Relaxed structures from a DFT study of these cases:
- bulk tetragonal (P4mm) BaTiO3; stress-free
- bulk CsCl-type RuAl; stress-free
- a shorted capacitor of tetragonal (P4mm) BaTiO3 (001) between Ru-ended RuAl(001) electrodes; 16 cation planes thick, ending in TiO2 below and BaO above, CsCl-type RuAl strained to fit the film, abrupt single-domain model

They can include metastable forms, forms that only their symmetry keeps from distorting, and reference structures, such as a clean host or a free molecule. Many lattices were held, and may come from another functional. Learned potentials proposed many of the starting structures, and made any amorphous part.

A periodic stack of film and electrode (6 Al, 8 Ba, 24 O, 8 Ru and 8 Ti atoms), relaxed in r2SCAN+rVV10 with its third lattice vector free:
54
Lattice="3.9652 0 0 0 3.9652 0 0 1.9826 44.1144" pbc="T T T"
Ba 0 3.965 0.03
O 0 1.983 1.994
O 1.983 3.965 1.994
Ti 1.983 1.983 2.08
O 1.983 1.983 3.971
Ba 0 3.965 4.042
O 0 1.983 6.018
O 1.983 3.965 6.018
Ti 1.983 1.983 6.106
O 1.983 1.983 7.994
Ba 0 3.965 8.063
O 0 1.983 10.042
O 1.983 3.965 10.042
Ti 1.983 1.983 10.131
O 1.983 1.983 12.018
Ba 0 3.965 12.086
O 0 1.983 14.064
O 1.983 3.965 14.064
Ti 1.983 1.983 14.152
O 1.983 1.983 16.039
Ba 0 3.965 16.108
O 0 1.983 18.089
O 1.983 3.965 18.089
Ti 1.983 1.983 18.178
O 1.983 1.983 20.064
Ba 0 3.965 20.131
O 0 1.983 22.111
O 1.983 3.965 22.111
Ti 1.983 1.983 22.2
O 1.983 1.983 24.084
Ba 0 3.965 24.142
O 0 1.983 26.143
O 1.983 3.965 26.143
Ti 1.983 1.983 26.241
O 1.983 1.983 28.128
Ba 0 3.965 28.072
Ru 1.983 1.983 30.465
Ru 0 3.965 30.749
Al 0 1.983 32.189
Al 1.983 3.965 32.188
Ru 0 3.965 33.738
Ru 1.983 1.983 33.768
Al 0 1.983 35.336
Al 1.983 3.965 35.333
Ru 1.983 1.983 36.922
Ru 0 3.965 36.925
Al 0 1.983 38.489
Al 1.983 3.965 38.484
Ru 1.983 1.983 40.067
Ru 0 3.965 40.068
O 1.983 1.983 42.121
O 0 3.965 42.121
Ti 1.983 3.965 42.166
O 1.983 3.965 44.075

A periodic stack of film and electrode (6 Al, 8 Ba, 24 O, 8 Ru and 8 Ti atoms), relaxed in r2SCAN+rVV10 with its third lattice vector free:
54
Lattice="3.9652 0 0 0 3.9652 0 0 -1.9826 44.283" pbc="T T T"
Ba 0 0 0.095
O 1.983 0 1.946
O 0 1.983 1.946
Ti 1.983 1.983 2.066
O 1.983 1.983 3.91
Ba 0 0 4.055
O 1.983 0 6.002
O 0 1.983 6.002
Ti 1.983 1.983 6.142
O 1.983 1.983 7.981
Ba 0 0 8.105
O 1.983 0 10.061
O 0 1.983 10.062
Ti 1.983 1.983 10.201
O 1.983 1.983 12.04
Ba 0 0 12.159
O 1.983 0 14.115
O 0 1.983 14.115
Ti 1.983 1.983 14.251
O 1.983 1.983 16.091
Ba 0 0 16.21
O 1.983 0 18.168
O 0 1.983 18.168
Ti 1.983 1.983 18.302
O 1.983 1.983 20.145
Ba 0 0 20.263
O 1.983 0 22.224
O 0 1.983 22.224
Ti 1.983 1.983 22.358
O 1.983 1.983 24.203
Ba 0 0 24.317
O 1.983 0 26.274
O 0 1.983 26.275
Ti 1.983 1.983 26.405
O 1.983 1.983 28.256
Ba 0 0 28.363
O 1.983 0 30.248
O 0 1.983 30.25
Ti 1.983 1.983 30.389
Ru 1.983 0 32.314
Ru 0 1.983 32.314
Al 0 0 33.878
Al 1.983 1.983 33.9
Ru 1.983 0 35.446
Ru 0 1.983 35.445
Al 0 0 37.03
Al 1.983 1.983 37.034
Ru 1.983 0 38.607
Ru 0 1.983 38.634
Al 0 0 40.204
Al 1.983 1.983 40.205
Ru 0 1.983 41.636
Ru 1.983 0 42.005
O 1.983 0 44.036
